Relaxed structures: Pa-3 PdAs2(111) on P63/mmc Cr2AlC(0001)

1 cell of PdAs2(111) on 9 of Cr2AlC(0001), with [1-10] along [11-20]; the film is strained by −0.3% and −0.3% in the plane and +0.4% along its normal. The learned potential PET-MAD placed the film on the substrate, for up to three pairs of terminations. DFT then relaxed up to 6 Å on each side of the interface, with the rest of the substrate held and the rest of the film rigid, and the same atoms of each slab alone.

The interface (18 Al, 32 As, 18 C, 36 Cr and 16 Pd atoms), relaxed in r2SCAN+rVV10:
120
Lattice="8.4727 0 0 -4.2363 7.3376 0 0 0 38.4" pbc="T T F"
Al -0.005 1.637 6.503
Al 2.819 1.637 6.503
Al 5.644 1.637 6.503
Al -1.417 4.082 6.503
Al 1.407 4.082 6.503
Al 4.231 4.082 6.503
Al -2.829 6.528 6.503
Al -0.005 6.528 6.503
Al 2.819 6.528 6.503
Cr 1.412 0.818 8.679
Cr 4.236 0.818 8.679
Cr 7.06 0.818 8.679
Cr 0 3.264 8.679
Cr 2.824 3.264 8.679
Cr 5.648 3.264 8.679
Cr -1.412 5.71 8.679
Cr 1.412 5.71 8.679
Cr 4.236 5.71 8.679
C 0 0.004 9.737
C 2.824 0.004 9.737
C 5.648 0.004 9.737
C -1.412 2.45 9.737
C 1.412 2.45 9.737
C 4.236 2.45 9.737
C -2.824 4.895 9.737
C 0 4.895 9.737
C 2.824 4.895 9.737
Cr 0.001 1.633 10.818
Cr 2.825 1.633 10.818
Cr 5.649 1.633 10.818
Cr -1.411 4.079 10.818
Cr 1.413 4.079 10.818
Cr 4.237 4.079 10.818
Cr -2.823 6.525 10.818
Cr 0.001 6.525 10.818
Cr 2.825 6.525 10.818
Al 1.433 0.814 12.883
Al 4.231 0.803 12.891
Al 7.039 0.802 12.88
Al -0.011 3.293 12.881
Al 2.83 3.269 12.907
Al 5.637 3.276 12.905
Al -1.399 5.718 12.893
Al 1.394 5.723 12.894
Al 4.226 5.702 12.909
Cr 0 1.634 14.883
Cr 2.886 1.62 14.997
Cr 5.6 1.601 14.976
Cr -1.427 4.146 15.002
Cr 1.402 4.137 14.97
Cr 4.233 4.08 15.042
Cr -2.77 6.505 14.973
Cr 2.781 6.482 14.994
Cr -0.001 6.527 15.078
C 1.414 2.462 15.936
C 7.047 2.453 15.937
C -4.228 7.33 15.945
C 2.836 0.001 16.094
C 4.265 2.462 16.117
C -0.003 4.905 16.099
C 2.825 4.867 16.112
C 5.622 4.909 16.111
C 1.407 7.328 16.099
Cr 1.394 0.825 16.961
Cr 7.079 0.84 16.959
Cr 0.008 3.237 16.965
Cr 2.76 3.195 17.109
Cr 5.737 3.245 17.112
Cr 4.21 5.796 17.112
Cr 4.297 0.855 17.292
Cr 1.421 5.64 17.294
Cr -1.485 5.734 17.315
As 6.161 1.589 18.906
As 1.125 3.68 18.909
As -3.036 7.001 18.912
As 0.012 6.532 19.166
As 3.26 2.2 19.356
As -2.104 4.189 19.352
As 3.092 5.889 19.361
Pd 4.24 4.091 20.803
Pd 2.117 0.45 21.015
Pd 6.387 0.427 21.02
Pd -0.016 4.069 21.02
As 0.016 1.647 21.491
As -3.137 5.877 22.249
As 5.231 2.254 22.254
As 2.142 4.15 22.258
As 3.293 1.084 23.069
As -1.157 4.772 23.069
As 2.111 6.419 23.066
As 0.005 1.646 23.909
Pd 2.12 2.868 24.427
Pd 6.357 2.869 24.422
Pd 0.002 6.538 24.424
Pd 4.24 6.535 24.424
As 4.239 4.09 24.956
As 5.373 0.986 25.761
As 0.981 4.664 25.761
As -2.111 6.624 25.763
As 2.117 1.553 26.57
As -0.977 3.522 26.566
As 3.104 7.199 26.568
As 4.24 4.091 27.377
Pd 0.002 1.647 27.883
Pd 4.231 1.64 27.912
Pd -2.106 5.311 27.911
Pd 2.121 5.325 27.908
As 0.003 6.539 28.559
As 1.19 3.405 29.249
As -3.306 7.079 29.245
As 6.361 1.79 29.253
As 3.161 2.265 30.128
As -2.115 4.069 30.123
As 3.201 5.931 30.125
As 0.003 6.536 31.011
Pd 2.051 0.449 31.29
Pd 6.422 0.458 31.293
Pd 0.008 4.015 31.29
Pd 4.242 4.087 31.25
As 0.003 1.643 31.882

The strained slab of Pa-3 PdAs2(111) alone (32 As and 16 Pd atoms), relaxed in r2SCAN+rVV10:
48
Lattice="8.4727 0 0 -4.2363 7.3376 0 0 0 26.88" pbc="T T F"
As 5.061 0.989 6.914
As 1.692 4.071 6.932
As -2.934 6.33 7.051
As -2.184 4.066 7.695
As 3.145 2.264 7.918
As 3.222 5.845 7.88
As -0.072 6.606 8.388
Pd 0.104 4.146 8.959
Pd 2.026 0.366 9.104
Pd 6.287 0.421 9.114
Pd 4.279 4.03 9.248
As -0.052 1.679 9.489
As 5.258 2.163 10.487
As 2.107 4.144 10.466
As -3.088 5.854 10.481
As 3.238 1.039 11.238
As -1.075 4.725 11.177
As 2.111 6.447 11.239
As 0.003 1.646 11.956
Pd 2.125 2.854 12.578
Pd 6.362 2.854 12.572
Pd 0.008 6.524 12.574
Pd 4.245 6.521 12.574
As 4.244 4.076 13.106
As 5.379 0.971 13.911
As 0.986 4.65 13.911
As -2.105 6.609 13.913
As 2.122 1.539 14.72
As -0.972 3.507 14.716
As 3.11 7.184 14.718
As 4.245 4.077 15.527
Pd 0.008 1.633 16.034
Pd 4.237 1.625 16.062
Pd -2.1 5.296 16.062
Pd 2.126 5.311 16.058
As 0.008 6.524 16.71
As 6.367 1.775 17.403
As 1.196 3.39 17.4
As -3.301 7.065 17.395
As 3.166 2.251 18.279
As -2.11 4.054 18.273
As 3.206 5.916 18.275
As 0.009 6.522 19.162
Pd 2.057 0.434 19.44
Pd 6.428 0.444 19.443
Pd 0.014 4.001 19.44
Pd 4.248 4.073 19.401
As 0.008 1.629 20.032

The interface (18 Al, 32 As, 18 C, 36 Cr and 16 Pd atoms), relaxed in r2SCAN+rVV10:
120
Lattice="8.4727 0 0 -4.2363 7.3376 0 0 0 40.32" pbc="T T F"
Al -0.005 1.637 7.391
Al 2.819 1.637 7.391
Al 5.644 1.637 7.391
Al -1.417 4.082 7.391
Al 1.407 4.082 7.391
Al 4.231 4.082 7.391
Al -2.829 6.528 7.391
Al -0.005 6.528 7.391
Al 2.819 6.528 7.391
Cr 1.412 0.818 9.567
Cr 4.236 0.818 9.567
Cr 7.06 0.818 9.567
Cr 0 3.264 9.567
Cr 2.824 3.264 9.567
Cr 5.648 3.264 9.567
Cr -1.412 5.71 9.567
Cr 1.412 5.71 9.567
Cr 4.236 5.71 9.567
C 0 0.004 10.625
C 2.824 0.004 10.625
C 5.648 0.004 10.625
C -1.412 2.45 10.625
C 1.412 2.45 10.625
C 4.236 2.45 10.625
C -2.824 4.895 10.625
C 0 4.895 10.625
C 2.824 4.895 10.625
Cr 0.001 1.633 11.706
Cr 2.825 1.633 11.706
Cr 5.649 1.633 11.706
Cr -1.411 4.079 11.706
Cr 1.413 4.079 11.706
Cr 4.237 4.079 11.706
Cr -2.823 6.525 11.706
Cr 0.001 6.525 11.706
Cr 2.825 6.525 11.706
Al 1.425 0.818 13.776
Al 4.23 0.807 13.785
Al 7.049 0.805 13.777
Al -0.008 3.277 13.78
Al 2.82 3.262 13.79
Al 5.646 3.267 13.79
Al -1.403 5.711 13.785
Al 1.402 5.717 13.785
Al 4.229 5.71 13.79
Cr 0.003 1.625 15.822
Cr 2.86 1.607 15.894
Cr 5.63 1.595 15.863
Cr -1.411 4.118 15.895
Cr 1.395 4.107 15.868
Cr 4.24 4.076 15.877
Cr -2.782 6.517 15.86
Cr 0.003 6.516 15.935
Cr 2.789 6.496 15.894
C 7.047 2.43 16.862
C 1.413 2.464 16.863
C -4.215 7.323 16.863
C 2.841 0.005 17.017
C 4.264 2.432 16.964
C -2.823 4.916 16.963
C -0.015 4.894 17.025
C 2.806 4.878 16.968
C 1.414 7.318 17.016
Cr 7.112 0.836 17.949
Cr 2.798 3.232 17.932
Cr 5.692 3.246 17.936
Cr 4.233 5.747 17.936
Cr 1.364 0.839 17.955
Cr 0.001 3.198 17.954
Cr 4.294 0.81 18.074
Cr 1.382 5.654 18.089
Cr -1.438 5.757 18.086
As 6.234 2.022 19.821
As 1.486 3.449 19.814
As -3.389 6.768 19.825
As 0.026 6.524 20.048
Pd 0.052 1.633 20.919
Pd 4.192 1.621 21.01
Pd 2.186 5.401 21.023
Pd -1.998 5.248 21.052
As 4.28 4.081 21.524
As 2.136 1.537 22.335
As -0.906 3.488 22.34
As 3.149 7.223 22.343
As 5.363 1.001 23.127
As 1.072 4.672 23.131
As -2.055 6.579 23.136
As 4.29 4.073 23.944
Pd 2.167 2.85 24.477
Pd 6.411 2.853 24.477
Pd 0.054 6.522 24.492
Pd 4.29 6.529 24.473
As 0.052 1.63 25.011
As 3.308 1.058 25.819
As -1.08 4.739 25.817
As 2.167 6.433 25.817
As 5.266 2.2 26.626
As 2.177 4.167 26.624
As -3.048 5.863 26.622
As 0.052 1.63 27.432
Pd 2.189 0.41 27.955
Pd 6.401 0.39 27.954
Pd 0.047 4.092 27.952
Pd 4.291 4.077 27.971
As 0.054 6.524 28.623
As 3.168 2.272 29.304
As -2.055 4.013 29.302
As 3.284 5.948 29.305
As 6.404 1.723 30.132
As 1.19 3.429 30.134
As -3.199 7.085 30.136
As 0.05 6.518 31.092
Pd 0.054 1.636 31.435
Pd 4.315 1.778 31.423
Pd -2.205 5.246 31.426
Pd 2.293 5.202 31.427
As 2.181 2.605 32.457
As 6.601 2.978 32.456
As 4.081 6.644 32.455
As 4.28 4.074 32.885

The strained slab of Pa-3 PdAs2(111) alone (32 As and 16 Pd atoms), relaxed in r2SCAN+rVV10:
48
Lattice="8.4727 0 0 -4.2363 7.3376 0 0 0 25.92" pbc="T T F"
As 6.489 2.709 6.546
As 2.053 2.832 6.574
As 4.35 6.615 6.56
As 0.062 6.508 6.827
Pd 0.057 1.615 7.515
Pd 4.317 1.627 7.474
Pd -2.093 5.287 7.485
Pd 2.16 5.272 7.493
As 4.278 4.058 7.96
As 2.206 1.565 8.818
As -0.995 3.5 8.805
As 3.186 7.101 8.817
As 5.402 0.939 9.551
As 1.01 4.67 9.559
As -2.024 6.568 9.556
As 4.284 4.06 10.404
Pd 6.383 2.815 10.935
Pd 2.15 2.871 10.946
Pd 0.05 6.513 10.942
Pd 4.32 6.502 10.942
As 0.048 1.615 11.476
As 3.304 1.042 12.283
As -1.084 4.723 12.281
As 2.163 6.417 12.281
As 5.262 2.184 13.09
As 2.173 4.151 13.088
As -3.053 5.847 13.086
As 0.048 1.614 13.896
Pd 2.185 0.394 14.419
Pd 6.396 0.374 14.418
Pd 0.043 4.077 14.416
Pd 4.287 4.061 14.435
As 0.05 6.508 15.087
As 3.164 2.256 15.768
As -2.059 3.997 15.766
As 3.28 5.932 15.769
As 6.4 1.707 16.596
As 1.186 3.413 16.598
As -3.203 7.069 16.6
As 0.046 6.502 17.556
Pd 0.05 1.62 17.899
Pd 4.311 1.762 17.887
Pd -2.209 5.23 17.89
Pd 2.289 5.186 17.892
As 2.177 2.589 18.921
As 6.597 2.962 18.92
As 4.077 6.628 18.919
As 4.276 4.058 19.349

The interface (18 Al, 32 As, 18 C, 36 Cr and 16 Pd atoms), relaxed in r2SCAN+rVV10:
120
Lattice="8.4727 0 0 -4.2363 7.3376 0 0 0 38.4" pbc="T T F"
Al -0.005 1.637 6.541
Al 2.819 1.637 6.541
Al 5.644 1.637 6.541
Al -1.417 4.082 6.541
Al 1.407 4.082 6.541
Al 4.231 4.082 6.541
Al -2.829 6.528 6.541
Al -0.005 6.528 6.541
Al 2.819 6.528 6.541
Cr 1.412 0.818 8.716
Cr 4.236 0.818 8.716
Cr 7.06 0.818 8.716
Cr 0 3.264 8.716
Cr 2.824 3.264 8.716
Cr 5.648 3.264 8.716
Cr -1.412 5.71 8.716
Cr 1.412 5.71 8.716
Cr 4.236 5.71 8.716
C 0 0.004 9.774
C 2.824 0.004 9.774
C 5.648 0.004 9.774
C -1.412 2.45 9.774
C 1.412 2.45 9.774
C 4.236 2.45 9.774
C -2.824 4.895 9.774
C 0 4.895 9.774
C 2.824 4.895 9.774
Cr 0.001 1.633 10.856
Cr 2.825 1.633 10.856
Cr 5.649 1.633 10.856
Cr -1.411 4.079 10.856
Cr 1.413 4.079 10.856
Cr 4.237 4.079 10.856
Cr -2.823 6.525 10.856
Cr 0.001 6.525 10.856
Cr 2.825 6.525 10.856
Al 1.41 0.843 12.925
Al 4.243 0.822 12.943
Al 7.052 0.825 12.942
Al 0.002 3.269 12.925
Al 2.818 3.265 12.925
Al 5.648 3.258 12.943
Al -1.393 5.7 12.924
Al 1.413 5.708 12.925
Al 4.214 5.703 12.924
Cr -2.818 6.523 14.922
Cr -0.009 1.674 15.032
Cr 2.846 1.666 15.029
Cr -1.382 4.046 15.028
Cr 4.211 4.048 15.023
Cr 0.05 6.514 15.027
Cr 2.79 6.521 15.031
Cr 5.66 1.63 15.075
Cr 1.417 4.075 15.057
C 2.853 0.008 16.002
C 8.457 0.019 16.002
C 5.65 4.87 15.999
C 1.419 2.472 16.127
C 0.029 4.877 16.122
C 2.808 4.879 16.123
C 4.238 2.444 16.174
C -1.406 2.454 16.179
C 1.423 7.337 16.172
Cr 1.416 0.767 16.995
Cr -1.448 5.73 16.998
Cr 4.28 5.736 16.995
Cr 4.231 0.797 17.152
Cr 7.083 0.814 17.163
Cr 0.028 3.275 17.229
Cr 2.811 3.275 17.226
Cr 5.643 3.284 17.154
Cr 1.417 5.687 17.227
As -2.818 6.525 18.864
Pd 1.328 1.668 19.329
Pd 5.642 1.658 19.252
Pd 3.552 5.213 19.334
Pd -0.626 5.368 19.33
As 1.417 4.082 19.358
As -0.767 1.528 20.572
As 4.718 3.484 20.59
As 0.289 7.255 20.57
As 2.525 1.002 21.412
As -1.801 4.669 21.418
As 3.526 6.582 21.415
As 1.41 4.085 22.049
Pd -0.692 2.856 22.724
Pd 3.534 2.87 22.724
Pd 1.405 6.526 22.719
Pd -2.821 6.528 22.76
As 5.652 1.635 23.249
As 0.43 1.072 24.067
As 4.509 4.731 24.063
As -0.698 6.437 24.066
As 2.39 2.204 24.86
As -0.699 4.172 24.859
As 2.548 5.868 24.857
As 5.648 1.635 25.667
Pd 3.53 0.411 26.197
Pd 7.767 0.413 26.2
Pd 1.414 4.082 26.197
Pd 5.649 4.082 26.195
As -2.824 6.527 26.729
As 0.341 2.281 27.567
As 3.511 4.051 27.564
As 0.387 5.911 27.565
As 3.496 1.752 28.288
As -1.647 3.441 28.289
As 2.388 7.045 28.288
As -2.824 6.528 29.213
Pd 5.649 1.633 29.466
Pd 1.515 1.667 29.759
Pd -0.731 5.202 29.758
Pd 3.457 5.374 29.758
As 1.412 4.082 30.485
As -0.766 1.582 30.918
As 4.663 3.437 30.925
As 0.341 7.22 30.918
As 3.114 1.699 31.846
As -1.498 3.792 31.835
As 2.624 6.742 31.836

The strained slab of Pa-3 PdAs2(111) alone (32 As and 16 Pd atoms), relaxed in r2SCAN+rVV10:
48
Lattice="8.4727 0 0 -4.2363 7.3376 0 0 0 26.88" pbc="T T F"
As -2.802 6.551 6.912
Pd 1.452 1.595 7.534
Pd 5.649 1.641 7.518
Pd -0.747 5.359 7.536
Pd 3.597 5.381 7.548
As 1.428 4.117 7.787
As -0.691 1.633 8.627
As 4.613 3.494 8.641
As 0.359 7.161 8.671
As 2.625 0.927 9.548
As -1.903 4.64 9.538
As 3.585 6.724 9.544
As 1.43 4.088 10.221
Pd -0.67 2.858 10.849
Pd 3.553 2.877 10.85
Pd -2.794 6.541 10.907
Pd 1.438 6.529 10.855
As 5.672 1.643 11.392
As 0.454 1.084 12.223
As 4.533 4.74 12.213
As -0.673 6.441 12.229
As 2.412 2.213 13.006
As -0.677 4.18 13.005
As 2.57 5.876 13.003
As 5.67 1.643 13.813
Pd 3.552 0.419 14.343
Pd 7.789 0.422 14.346
Pd 1.436 4.091 14.343
Pd 5.671 4.09 14.341
As -2.803 6.535 14.875
As 0.363 2.289 15.713
As 3.533 4.06 15.71
As 0.409 5.919 15.711
As 3.518 1.76 16.435
As -1.625 3.449 16.435
As 2.409 7.053 16.435
As -2.802 6.537 17.359
Pd 5.671 1.642 17.612
Pd 1.537 1.676 17.905
Pd -0.709 5.21 17.904
Pd 3.478 5.382 17.904
As 1.433 4.091 18.631
As -0.745 1.59 19.064
As 4.685 3.446 19.071
As 0.363 7.228 19.064
As 3.136 1.707 19.992
As -1.477 3.8 19.981
As 2.646 6.75 19.982
